Relaxed structures from a DFT study of Ti on Ga's site at the antiphase boundary on (110) in GaAs (F-43m); after sliding sideways from the ideal structure

They can include metastable forms, forms that only their symmetry keeps from distorting, and reference structures, such as a clean host or a free molecule. Many lattices were held, and may come from another functional. Learned potentials proposed many of the starting structures, and made any amorphous part.

A periodic cell with the fault and a point defect at one site (108 As, 107 Ga and 1 Ti atoms, charge +1), relaxed in r2SCAN:
216
Lattice="0 11.3437 0 -12.0318 0 0 0 0 36.1827" pbc="T T T"
Ga -10.027 2.999 0.944
Ga -6.016 2.995 0.947
Ga -2.005 2.999 0.944
As -8.021 4.413 0.942
As -4.011 4.413 0.942
As -0.001 4.415 0.945
Ga -10.024 8.669 0.95
Ga -6.016 8.667 0.946
As -8.02 10.084 0.94
As -4.012 10.084 0.941
Ga -2.009 8.669 0.95
As 0 10.084 0.953
Ga -8.015 0.153 2.932
Ga -4.017 0.153 2.933
Ga 0 0.177 2.93
Ga -8.017 5.832 2.931
Ga -4.016 5.832 2.93
Ga 0 5.83 2.939
As -10.018 1.575 2.965
As -6.016 1.574 2.966
As -2.013 1.574 2.966
As -10.026 7.247 2.966
As -2.007 7.246 2.967
As -6.016 7.251 2.966
Ga -10.012 3.044 4.931
Ga -2.019 3.044 4.931
As -8.007 4.439 4.944
As -4.023 4.439 4.943
As 0 4.43 4.949
As -8.012 10.101 4.946
As -4.018 10.101 4.946
Ga -6.015 3.011 4.958
Ga -9.98 8.651 4.981
Ga -6.015 8.676 4.97
Ga -2.049 8.651 4.982
As 0.001 10.057 4.957
Ti -12.029 0.195 6.921
As -6.015 1.51 6.942
As -6.015 7.168 6.946
As -9.938 1.559 6.96
As -2.092 1.557 6.96
Ga 0 5.706 7.05
As -10.019 7.152 6.951
As -2.012 7.152 6.951
Ga -7.973 0.005 7.059
Ga -4.057 0.005 7.059
Ga -8.011 5.703 7.053
Ga -4.019 5.702 7.053
Ga 0.001 9.861 8.914
Ga -8.002 4.224 8.958
Ga -4.028 4.224 8.958
Ga 0.001 4.226 8.953
As -10.019 8.417 9.046
As -2.012 8.417 9.046
Ga -8.015 9.874 8.966
Ga -4.015 9.873 8.966
As -6.015 2.746 9.058
As -10.02 2.774 9.084
As -2.01 2.773 9.083
As -6.016 8.416 9.056
Ga -10.026 1.227 11.041
Ga -6.016 1.23 11.033
Ga -2.006 1.227 11.04
Ga -10.025 6.906 11.035
Ga -6.016 6.909 11.037
Ga -2.007 6.906 11.035
As 0 11.163 11.02
As -8.019 5.497 11.054
As -4.013 5.498 11.054
As 0 5.5 11.05
As -8.021 11.164 11.051
As -4.01 11.164 11.051
As -10.028 2.675 13.027
As -6.016 2.673 13.024
As -2.004 2.675 13.026
As -10.026 8.348 13.024
As -6.016 8.347 13.029
As -2.006 8.348 13.023
Ga 0 9.76 13.045
Ga -8.021 4.09 13.059
Ga -4.011 4.09 13.059
Ga 0 4.092 13.057
Ga -8.02 9.764 13.06
Ga -4.012 9.763 13.06
Ga -10.028 1.253 15.045
Ga -6.016 1.254 15.044
Ga -2.005 1.254 15.044
As -8.022 5.509 15.05
As -4.01 5.509 15.049
As 0 5.509 15.049
Ga -10.028 6.925 15.043
Ga -6.016 6.924 15.045
Ga -2.005 6.926 15.043
As 0 11.181 15.04
As -8.022 11.182 15.051
As -4.01 11.182 15.05
As -10.028 2.672 17.049
As -6.016 2.673 17.048
As -2.005 2.672 17.049
As -10.027 8.345 17.047
As -6.016 8.344 17.049
As -2.006 8.344 17.047
Ga 0 9.76 17.047
Ga -8.022 4.089 17.053
Ga -4.01 4.089 17.053
Ga -0.001 4.089 17.052
Ga -8.021 9.762 17.053
Ga -4.011 9.762 17.053
As -8.022 5.509 19.046
As -4.011 5.509 19.046
As -0.001 5.509 19.046
As -8.021 11.181 19.046
As -4.011 11.181 19.046
As -0.001 11.18 19.042
Ga -10.027 1.252 19.062
Ga -6.016 1.254 19.062
Ga -2.005 1.252 19.062
Ga -10.027 6.925 19.061
Ga -6.016 6.925 19.063
Ga -2.006 6.925 19.061
Ga -8.022 4.09 21.045
Ga -4.011 4.09 21.046
Ga 0 4.089 21.046
Ga -8.022 9.762 21.046
Ga -4.011 9.762 21.046
Ga 0 9.761 21.044
As -10.027 2.674 21.07
As -6.016 2.674 21.071
As -2.006 2.674 21.07
As -10.027 8.346 21.07
As -6.016 8.346 21.071
As -2.006 8.346 21.07
As -8.022 5.495 23.045
As -4.011 5.495 23.045
As -0.001 5.496 23.045
As -8.022 11.167 23.045
As -4.011 11.167 23.045
As -0.001 11.167 23.044
Ga -10.027 1.233 23.071
Ga -6.017 1.233 23.071
Ga -2.006 1.233 23.071
Ga -10.027 6.905 23.071
Ga -6.017 6.904 23.071
Ga -2.006 6.905 23.071
As -10.027 2.756 25.036
As -6.017 2.757 25.036
As -2.006 2.756 25.036
As -10.027 8.429 25.036
As -6.017 8.428 25.036
As -2.006 8.429 25.036
Ga -8.022 4.211 25.142
Ga -4.011 4.211 25.142
Ga -0.001 4.211 25.142
Ga -8.022 9.883 25.142
Ga -4.012 9.883 25.142
Ga -0.001 9.882 25.142
Ga -8.022 0.043 27.031
Ga -4.012 0.043 27.031
Ga -0.001 0.042 27.032
Ga -8.022 5.715 27.031
Ga -4.011 5.715 27.031
Ga -0.001 5.715 27.031
As -10.027 1.497 27.139
As -6.017 1.498 27.138
As -2.006 1.497 27.139
As -10.027 7.169 27.139
As -6.017 7.169 27.139
As -2.006 7.169 27.139
Ga -10.028 3.02 29.102
Ga -6.017 3.021 29.102
Ga -2.006 3.02 29.102
As -8.022 4.43 29.129
As -4.011 4.43 29.129
As -0.001 4.43 29.13
Ga -10.027 8.692 29.103
Ga -6.017 8.692 29.102
Ga -2.006 8.692 29.103
As -8.022 10.102 29.129
As -4.011 10.102 29.129
As -0.001 10.102 29.132
Ga -8.022 0.163 31.127
Ga -4.011 0.163 31.127
Ga -0.001 0.163 31.131
As -10.027 1.579 31.104
As -6.016 1.579 31.104
As -2.006 1.579 31.105
Ga -8.022 5.835 31.128
Ga -4.011 5.835 31.128
Ga -0.001 5.835 31.128
As -10.027 7.251 31.105
As -6.016 7.25 31.103
As -2.006 7.251 31.105
Ga -10.027 3 33.11
Ga -6.016 2.999 33.11
Ga -2.005 3 33.111
As -8.022 4.415 33.128
As -4.011 4.415 33.128
As -0.001 4.415 33.129
Ga -10.027 8.671 33.113
Ga -6.016 8.67 33.11
Ga -2.006 8.671 33.113
As -8.021 10.086 33.128
As -4.011 10.086 33.128
As 0 10.087 33.134
Ga -8.021 0.162 35.12
Ga -4.012 0.162 35.12
Ga 0 0.166 35.126
As -10.026 1.579 35.126
As -6.016 1.579 35.125
As -2.006 1.579 35.126
Ga -8.022 5.834 35.121
Ga -4.011 5.834 35.121
Ga -0.001 5.835 35.121
As -6.016 7.25 35.125
As -10.028 7.251 35.129
As -2.005 7.252 35.129

A periodic cell with the fault and a point defect at one site (108 As, 107 Ga and 1 Ti atoms, charge +1), relaxed in r2SCAN:
216
Lattice="0 11.3437 0 -12.0318 0 0 0 0 36.1827" pbc="T T T"
Ga -10.022 3.013 0.919
Ga -6.005 2.992 0.946
Ga -2.006 2.993 0.946
As -8.01 4.413 0.938
As -4.006 4.415 0.94
As -0.001 4.413 0.937
Ga -10.022 8.671 0.946
Ga -6.01 8.667 0.948
Ga -2.002 8.667 0.948
As -12.027 10.088 0.938
As -8.017 10.087 0.938
As -4.006 10.084 0.941
Ga -7.996 0.143 2.942
Ga -4.006 0.145 2.942
Ga -0.016 0.144 2.941
Ga -4.006 5.826 2.934
Ga -12.028 5.851 2.911
Ga -8.016 5.851 2.911
As -10.021 1.584 2.968
As -6.005 1.575 2.966
As -2.007 1.576 2.966
As -10.022 7.258 2.971
As -6.006 7.252 2.971
As -2.006 7.253 2.971
As -8.004 4.429 4.937
As -0.009 4.428 4.937
Ti -10.021 3.001 5.005
Ga -5.984 2.991 4.976
Ga -2.031 2.991 4.976
As -4.007 4.437 4.95
Ga -10.023 8.688 4.978
Ga -6.012 8.685 4.974
Ga -2.002 8.686 4.974
As -12.027 10.099 4.954
As -8.019 10.098 4.954
As -4.007 10.096 4.952
As -10.026 7.17 6.944
As -6.012 7.168 6.942
As -2.007 7.168 6.942
As -10.025 1.486 7.018
As -6.012 1.495 6.955
As -2.007 1.495 6.954
Ga -7.997 0.018 7.06
Ga -4.009 0.031 7.054
Ga -0.021 0.019 7.06
Ga -8.02 5.715 7.077
Ga -4.009 5.705 7.061
Ga 0 5.715 7.077
Ga -8.013 4.209 8.966
Ga -4.011 4.213 8.957
Ga -0.009 4.208 8.966
As -6.016 8.421 9.049
As -2.007 8.422 9.049
Ga -8.023 9.874 8.968
Ga -4.012 9.883 8.951
Ga -0.001 9.874 8.968
As -10.027 2.765 9.1
As -6.013 2.753 9.058
As -2.01 2.752 9.058
As -10.028 8.423 9.05
Ga -6.015 1.234 11.032
Ga -2.013 1.234 11.032
As -4.014 5.498 11.048
Ga -10.03 6.908 11.032
Ga -6.018 6.909 11.031
Ga -2.011 6.909 11.031
As -4.014 11.163 11.046
Ga -10.03 1.225 11.059
As -8.024 5.5 11.052
As -0.005 5.5 11.051
As -8.021 11.168 11.052
As -0.006 11.168 11.051
As -10.032 2.681 13.036
As -6.02 2.677 13.024
As -2.012 2.676 13.024
As -10.031 8.349 13.025
As -6.02 8.348 13.025
As -2.011 8.348 13.025
Ga -8.024 4.093 13.058
Ga -4.015 4.095 13.056
Ga -0.008 4.094 13.058
Ga -8.025 9.762 13.059
Ga -4.015 9.766 13.057
Ga -0.006 9.762 13.058
Ga -10.033 1.255 15.049
Ga -6.021 1.257 15.042
Ga -2.012 1.257 15.043
As -8.027 5.512 15.05
As -4.016 5.511 15.049
As -0.006 5.512 15.05
Ga -10.033 6.927 15.042
Ga -6.021 6.927 15.042
Ga -2.012 6.928 15.043
As -8.027 11.184 15.049
As -4.016 11.184 15.049
As -0.007 11.184 15.049
As -6.022 2.675 17.047
As -2.012 2.675 17.048
As -10.033 8.347 17.047
As -6.022 8.347 17.047
As -2.012 8.347 17.047
As -10.033 2.676 17.051
Ga -8.028 4.092 17.052
Ga -4.017 4.092 17.051
Ga -0.007 4.092 17.051
Ga -8.028 9.763 17.051
Ga -4.017 9.764 17.051
Ga -0.007 9.764 17.05
As -8.027 5.512 19.046
As -4.017 5.512 19.045
As -0.007 5.512 19.045
As -8.027 11.184 19.045
As -4.017 11.184 19.045
As -0.007 11.183 19.045
Ga -10.033 1.255 19.062
Ga -6.022 1.256 19.06
Ga -2.012 1.255 19.06
Ga -10.033 6.927 19.06
Ga -6.022 6.928 19.059
Ga -2.012 6.928 19.06
Ga -8.026 4.092 21.043
Ga -4.016 4.093 21.043
Ga -0.006 4.092 21.044
Ga -8.026 9.764 21.043
Ga -4.016 9.764 21.043
Ga -0.006 9.764 21.044
As -10.032 2.677 21.07
As -6.021 2.677 21.069
As -2.011 2.677 21.069
As -10.032 8.348 21.069
As -6.021 8.348 21.069
As -2.011 8.348 21.069
As -8.025 5.497 23.043
As -4.014 5.497 23.043
As -0.004 5.498 23.043
As -8.025 11.169 23.043
As -4.015 11.169 23.043
As -0.004 11.169 23.043
Ga -10.03 1.235 23.069
Ga -6.02 1.235 23.068
Ga -2.009 1.235 23.068
Ga -10.03 6.907 23.068
Ga -6.02 6.906 23.068
Ga -2.009 6.907 23.068
As -10.028 2.758 25.035
As -6.018 2.758 25.033
As -2.008 2.758 25.034
As -10.028 8.43 25.034
As -6.018 8.43 25.034
As -2.007 8.43 25.034
Ga -8.023 4.212 25.139
Ga -4.013 4.212 25.139
Ga -0.002 4.212 25.138
Ga -8.023 9.884 25.139
Ga -4.013 9.884 25.139
Ga -0.002 9.883 25.138
Ga -8.021 0.044 27.028
Ga -4.011 0.044 27.028
Ga 0 0.044 27.027
Ga -8.022 5.716 27.028
Ga -4.011 5.716 27.028
Ga 0 5.716 27.027
As -10.027 1.498 27.136
As -6.016 1.498 27.135
As -2.006 1.498 27.136
As -10.027 7.17 27.136
As -6.016 7.17 27.136
As -2.006 7.17 27.136
Ga -10.025 3.021 29.098
Ga -6.014 3.021 29.098
Ga -2.004 3.021 29.098
As -12.03 4.43 29.125
As -8.019 4.43 29.126
As -4.009 4.43 29.126
Ga -10.025 8.693 29.098
Ga -6.014 8.693 29.098
Ga -2.004 8.693 29.098
As -12.03 10.102 29.126
As -8.019 10.102 29.126
As -4.009 10.102 29.126
Ga -12.029 0.164 31.123
Ga -8.017 0.163 31.124
Ga -4.007 0.163 31.123
As -10.023 1.579 31.101
As -6.012 1.579 31.101
As -2.002 1.579 31.101
Ga -12.029 5.836 31.122
Ga -8.018 5.835 31.122
Ga -4.007 5.835 31.123
As -10.023 7.251 31.101
As -6.013 7.251 31.101
As -2.002 7.251 31.101
Ga -10.023 3.004 33.104
Ga -6.01 2.999 33.107
Ga -2.003 3 33.107
As -12.029 4.416 33.124
As -8.016 4.415 33.124
As -4.007 4.417 33.125
Ga -10.022 8.671 33.107
Ga -6.012 8.671 33.107
Ga -2.001 8.672 33.107
As -12.027 10.087 33.125
As -8.017 10.087 33.125
As -4.007 10.086 33.124
Ga -8.012 0.162 35.116
Ga -4.006 0.158 35.118
Ga 0.001 0.163 35.116
As -10.021 1.576 35.118
As -6.009 1.579 35.123
As -2.003 1.579 35.123
Ga -12.027 5.837 35.114
Ga -8.016 5.836 35.114
Ga -4.006 5.835 35.119
As -10.022 7.253 35.125
As -6.012 7.253 35.124
As -2 7.253 35.124

A periodic cell with the fault and a point defect at one site (108 As, 107 Ga and 1 Ti atoms, charge +1), relaxed in r2SCAN:
216
Lattice="0 11.3437 0 -12.0318 0 0 0 0 36.1827" pbc="T T T"
Ga -10.025 3.01 0.927
Ga -6.017 2.984 0.948
Ga -2.009 3.01 0.926
As -8.015 4.412 0.945
As -4.019 4.412 0.945
As -0.001 4.417 0.946
As -8.017 10.083 0.941
As -4.017 10.083 0.941
Ga -10.002 8.644 0.958
Ga -2.032 8.644 0.958
Ga -6.017 8.654 0.956
As -0.001 10.076 0.951
Ga -7.994 0.132 2.949
Ga -4.041 0.132 2.949
Ga -8.016 5.821 2.947
Ga -4.018 5.82 2.946
Ga -0.001 5.824 2.95
Ti -0.003 0.173 2.97
As -10.002 1.592 2.978
As -6.018 1.582 2.976
As -2.034 1.593 2.977
As -10.025 7.236 2.975
As -6.017 7.244 2.975
As -2.01 7.236 2.975
Ga -10.021 3.036 5.007
Ga -6.017 3.007 4.99
Ga -2.013 3.036 5.008
As -8.013 4.432 4.958
As -4.022 4.432 4.958
As -0.001 4.432 4.957
Ga -9.993 8.657 4.982
Ga -6.017 8.675 4.982
Ga -2.042 8.657 4.982
As -8.016 10.099 4.963
As -4.019 10.099 4.963
As -0.001 10.064 4.962
As -10.023 1.496 6.952
As -6.017 1.495 6.955
As -2.011 1.496 6.953
As -10.026 7.161 6.956
As -6.017 7.167 6.953
As -2.008 7.161 6.956
Ga -8.019 0.038 7.066
Ga -4.015 0.037 7.066
Ga -0.001 0.051 7.076
Ga -8.017 5.708 7.065
Ga -4.017 5.708 7.065
Ga -0.001 5.709 7.064
Ga -8.022 4.211 8.959
Ga -4.011 4.21 8.959
Ga -0.001 4.211 8.957
Ga -8.019 9.884 8.957
Ga -4.014 9.884 8.957
Ga -0.001 9.867 8.96
As -10.028 2.756 9.056
As -6.017 2.756 9.056
As -2.006 2.756 9.056
As -10.023 8.426 9.054
As -6.017 8.426 9.056
As -2.01 8.426 9.054
Ga -10.025 1.235 11.028
Ga -6.016 1.236 11.03
Ga -2.008 1.235 11.029
As -8.022 5.497 11.048
As -4.01 5.497 11.048
As 0 5.496 11.048
Ga -10.028 6.906 11.03
Ga -6.016 6.907 11.029
Ga -2.005 6.906 11.03
As -8.021 11.168 11.048
As -4.012 11.168 11.048
As 0 11.171 11.041
As -10.027 2.676 13.022
As -6.016 2.677 13.023
As -2.005 2.676 13.022
As -10.026 8.349 13.021
As -6.016 8.348 13.022
As -2.005 8.349 13.022
Ga 0 9.764 13.05
Ga -8.021 4.092 13.054
Ga -4.01 4.092 13.054
Ga 0 4.093 13.054
Ga -8.02 9.765 13.055
Ga -4.011 9.765 13.055
Ga -10.026 1.256 15.039
Ga -6.015 1.256 15.039
Ga -2.005 1.256 15.039
As -8.022 5.512 15.046
As -4.01 5.512 15.046
As 0 5.512 15.046
Ga -10.027 6.928 15.039
Ga -6.016 6.928 15.039
Ga -2.004 6.929 15.039
As -8.021 11.184 15.047
As -4.01 11.184 15.047
As 0 11.184 15.043
As -10.026 2.676 17.045
As -6.015 2.677 17.044
As -2.004 2.676 17.045
Ga -8.021 4.093 17.048
Ga -4.009 4.093 17.048
Ga 0.001 4.093 17.048
As -10.026 8.348 17.045
As -6.015 8.348 17.044
As -2.005 8.348 17.045
Ga -8.021 9.765 17.048
Ga -4.01 9.765 17.048
Ga 0.001 9.764 17.046
As -8.021 5.513 19.043
As -4.01 5.513 19.043
As 0.001 5.513 19.043
As -8.02 11.186 19.043
As -4.01 11.186 19.043
As 0.001 11.185 19.042
Ga -10.026 1.257 19.057
Ga -6.015 1.258 19.056
Ga -2.004 1.257 19.057
Ga -10.026 6.929 19.057
Ga -6.015 6.929 19.056
Ga -2.004 6.929 19.057
Ga -8.02 4.094 21.04
Ga -4.009 4.094 21.04
Ga 0.001 4.094 21.041
Ga -8.02 9.766 21.04
Ga -4.01 9.766 21.04
Ga 0.001 9.766 21.04
As -10.025 2.678 21.067
As -6.015 2.679 21.066
As -2.004 2.678 21.067
As -6.015 8.35 21.066
As -10.025 8.35 21.067
As -2.004 8.351 21.067
As -8.02 5.499 23.041
As -4.009 5.499 23.041
As 0.001 5.5 23.041
As -8.02 11.171 23.041
As -4.009 11.171 23.041
As 0.001 11.171 23.042
Ga -10.025 1.237 23.065
Ga -6.015 1.237 23.065
Ga -2.004 1.237 23.065
Ga -10.025 6.909 23.065
Ga -6.015 6.908 23.065
Ga -2.004 6.909 23.065
As -10.025 2.76 25.033
As -6.015 2.76 25.032
As -2.004 2.76 25.032
As -10.025 8.432 25.033
As -6.015 8.431 25.032
As -2.005 8.432 25.033
Ga -8.02 4.214 25.136
Ga -4.01 4.214 25.136
Ga 0.001 4.214 25.136
Ga -8.02 9.886 25.136
Ga -4.01 9.886 25.136
Ga 0.001 9.885 25.137
Ga -8.02 0.045 27.025
Ga -4.01 0.045 27.025
Ga 0.001 0.045 27.027
Ga -8.02 5.717 27.026
Ga -4.01 5.717 27.025
Ga 0.001 5.717 27.025
As -10.025 1.499 27.134
As -6.015 1.5 27.134
As -2.004 1.499 27.134
As -10.026 7.171 27.135
As -6.015 7.171 27.134
As -2.004 7.172 27.135
Ga -10.026 3.022 29.096
Ga -6.015 3.022 29.096
Ga -2.005 3.022 29.096
As -8.021 4.431 29.125
As -4.01 4.431 29.125
As 0.001 4.431 29.125
Ga -10.025 8.693 29.098
Ga -6.015 8.693 29.096
Ga -2.005 8.693 29.098
As -8.02 10.103 29.125
As -4.01 10.103 29.125
As 0.001 10.102 29.128
Ga -8.02 0.162 31.122
Ga -4.011 0.162 31.122
Ga 0 0.166 31.123
As -10.025 1.579 31.1
As -6.015 1.58 31.1
As -2.006 1.579 31.1
Ga -8.021 5.835 31.122
Ga -4.01 5.835 31.122
Ga 0 5.834 31.122
As -6.016 7.25 31.099
As -10.027 7.251 31.101
As -2.005 7.251 31.101
Ga -10.026 3.001 33.103
Ga -6.016 2.997 33.108
Ga -2.006 3 33.103
As -8.021 4.415 33.125
As -4.011 4.415 33.125
As 0 4.416 33.126
Ga -10.023 8.67 33.108
Ga -6.016 8.665 33.107
Ga -2.008 8.67 33.108
As -8.019 10.085 33.124
As -4.013 10.084 33.124
As 0 10.083 33.127
Ga -8.017 0.155 35.117
Ga -4.015 0.155 35.117
Ga 0 0.174 35.106
As -10.022 1.577 35.121
As -6.016 1.576 35.122
As -2.011 1.577 35.12
Ga -8.02 5.828 35.12
Ga -4.013 5.828 35.12
Ga 0 5.832 35.12
As -10.027 7.249 35.123
As -6.016 7.248 35.126
As -2.006 7.249 35.124

A periodic cell with the fault and a point defect at one site (108 As, 107 Ga and 1 Ti atoms, charge +1), relaxed in r2SCAN:
216
Lattice="0 11.3437 0 -12.0318 0 0 0 0 36.1827" pbc="T T T"
Ti -10.026 2.986 0.967
Ga -5.99 2.966 0.962
Ga -2.032 2.967 0.963
As -8.007 4.421 0.951
As -4.011 4.417 0.95
As -0.014 4.419 0.951
Ga -10.028 8.662 0.963
Ga -6.014 8.658 0.963
Ga -2.01 8.658 0.963
As -8.021 10.076 0.95
As -4.012 10.079 0.95
As -0.003 10.076 0.951
Ga -7.996 0.136 2.956
Ga -4.011 0.145 2.954
Ga -0.028 0.136 2.956
As -10.028 1.567 3.006
As -6.011 1.574 2.986
As -2.012 1.575 2.986
Ga -8.021 5.845 2.986
Ga -4.011 5.82 2.962
Ga -0.003 5.846 2.985
As -6.01 7.248 2.98
As -2.013 7.249 2.981
As -10.028 7.255 2.982
Ga -10.028 3.034 5.025
Ga -6.012 3.013 4.994
Ga -2.011 3.013 4.994
As -8.016 4.427 4.969
As -4.012 4.428 4.964
As -0.008 4.428 4.968
Ga -10.028 8.691 4.992
Ga -6.015 8.685 4.99
Ga -2.009 8.687 4.99
As -8.021 10.099 4.966
As -4.012 10.099 4.96
As -0.002 10.099 4.966
As -10.028 1.492 6.963
As -6.015 1.497 6.955
As -2.008 1.497 6.955
As -10.028 7.172 6.953
As -6.016 7.171 6.955
As -2.006 7.171 6.954
Ga -8.017 0.043 7.067
Ga -4.012 0.039 7.064
Ga -0.006 0.042 7.068
Ga -8.021 5.718 7.071
Ga -4.011 5.715 7.065
Ga -0.002 5.718 7.071
Ga -8.021 4.213 8.958
Ga -4.012 4.215 8.956
Ga -0.002 4.212 8.958
Ga -8.022 9.884 8.957
Ga -4.012 9.886 8.956
Ga -0.001 9.883 8.958
As -10.027 2.76 9.059
As -6.016 2.759 9.056
As -2.007 2.759 9.056
As -10.027 8.43 9.056
As -6.016 8.431 9.057
As -2.007 8.431 9.056
Ga -10.027 1.235 11.03
Ga -6.016 1.237 11.027
Ga -2.007 1.238 11.027
As -8.022 5.499 11.049
As -4.011 5.5 11.048
As -0.001 5.5 11.048
Ga -10.027 6.908 11.028
Ga -6.016 6.908 11.027
Ga -2.006 6.909 11.027
As -8.021 11.171 11.047
As -4.011 11.171 11.047
As -0.001 11.172 11.047
As -10.027 2.679 13.022
As -6.016 2.679 13.021
As -2.005 2.679 13.022
As -10.027 8.351 13.021
As -6.016 8.351 13.021
As -2.005 8.351 13.022
Ga -8.021 4.094 13.053
Ga -4.011 4.094 13.052
Ga 0 4.095 13.052
Ga -8.021 9.766 13.052
Ga -4.011 9.766 13.052
Ga 0 9.767 13.052
Ga -10.026 1.258 15.037
Ga -6.015 1.257 15.036
Ga -2.005 1.258 15.037
As -8.021 5.514 15.046
As -4.01 5.514 15.046
As 0 5.514 15.046
Ga -10.026 6.93 15.036
Ga -6.016 6.929 15.036
Ga -2.005 6.93 15.036
As -8.021 11.186 15.045
As -4.01 11.185 15.045
As 0 11.186 15.046
As -10.026 2.677 17.044
As -6.016 2.677 17.042
As -2.005 2.677 17.044
Ga -8.022 4.094 17.045
Ga -4.01 4.094 17.045
Ga 0 4.094 17.045
As -10.026 8.349 17.044
As -6.016 8.349 17.043
As -2.005 8.349 17.044
Ga -8.021 9.766 17.045
Ga -4.01 9.766 17.045
Ga 0 9.766 17.045
As -8.021 5.514 19.041
As -4.01 5.514 19.042
As 0 5.514 19.041
As -8.021 11.186 19.042
As -4.01 11.186 19.042
As 0 11.186 19.042
Ga -10.026 1.258 19.054
Ga -6.016 1.258 19.052
Ga -2.005 1.258 19.054
Ga -10.026 6.929 19.054
Ga -6.016 6.93 19.052
Ga -2.005 6.93 19.054
Ga -8.021 4.094 21.037
Ga -4.011 4.094 21.037
Ga 0 4.095 21.037
Ga -8.021 9.766 21.037
Ga -4.011 9.766 21.037
Ga 0 9.767 21.038
As -10.026 2.679 21.065
As -6.016 2.678 21.065
As -2.005 2.679 21.066
As -10.026 8.351 21.065
As -6.016 8.35 21.065
As -2.005 8.351 21.066
As -8.021 5.499 23.039
As -4.01 5.499 23.039
As 0 5.5 23.04
As -8.021 11.171 23.04
As -4.01 11.171 23.04
As 0 11.172 23.04
Ga -10.026 1.237 23.062
Ga -6.016 1.236 23.061
Ga -2.005 1.237 23.062
Ga -10.026 6.909 23.062
Ga -6.016 6.908 23.061
Ga -2.005 6.909 23.062
As -10.026 2.759 25.031
As -6.016 2.759 25.03
As -2.005 2.759 25.031
As -10.026 8.431 25.031
As -6.016 8.431 25.03
As -2.005 8.431 25.031
Ga -8.021 4.213 25.133
Ga -4.011 4.214 25.133
Ga 0 4.213 25.132
Ga -8.021 9.885 25.133
Ga -4.011 9.885 25.133
Ga 0 9.885 25.133
Ga -8.02 0.044 27.022
Ga -4.011 0.045 27.022
Ga -0.001 0.044 27.023
Ga -8.021 5.716 27.021
Ga -4.011 5.716 27.022
Ga 0 5.716 27.021
As -10.026 1.498 27.132
As -6.016 1.499 27.132
As -2.006 1.499 27.132
As -10.026 7.17 27.133
As -6.016 7.171 27.132
As -2.005 7.17 27.133
Ga -10.026 3.022 29.09
Ga -6.015 3.019 29.094
Ga -2.006 3.02 29.094
As -8.021 4.429 29.122
As -4.011 4.43 29.123
As 0 4.429 29.123
Ga -10.027 8.692 29.094
Ga -6.016 8.692 29.093
Ga -2.006 8.692 29.094
As -8.021 10.101 29.123
As -4.011 10.101 29.122
As 0 10.101 29.124
Ga -8.018 0.16 31.12
Ga -4.011 0.156 31.122
Ga -0.005 0.161 31.12
As -10.027 1.573 31.093
As -6.015 1.576 31.098
As -2.008 1.576 31.099
Ga -8.021 5.835 31.116
Ga -4.011 5.831 31.121
Ga -0.001 5.836 31.117
As -6.016 7.249 31.098
As -2.007 7.249 31.099
As -10.027 7.25 31.1
Ga -10.028 3.011 33.079
Ga -6.012 2.99 33.105
Ga -2.011 2.991 33.106
As -8.017 4.411 33.121
As -4.012 4.411 33.124
As -0.006 4.412 33.121
Ga -10.027 8.667 33.108
Ga -6.015 8.661 33.108
Ga -2.009 8.662 33.108
As -8.02 10.081 33.122
As -4.012 10.081 33.127
As -0.003 10.081 33.122
Ga -7.996 0.135 35.126
Ga -4.011 0.144 35.127
Ga -0.028 0.135 35.126
As -10.028 1.568 35.114
As -6.012 1.574 35.124
As -2.012 1.575 35.124
Ga -8.021 5.845 35.099
Ga -4.011 5.821 35.12
Ga -0.002 5.845 35.101
As -6.011 7.249 35.13
As -2.012 7.249 35.13
As -10.028 7.254 35.13
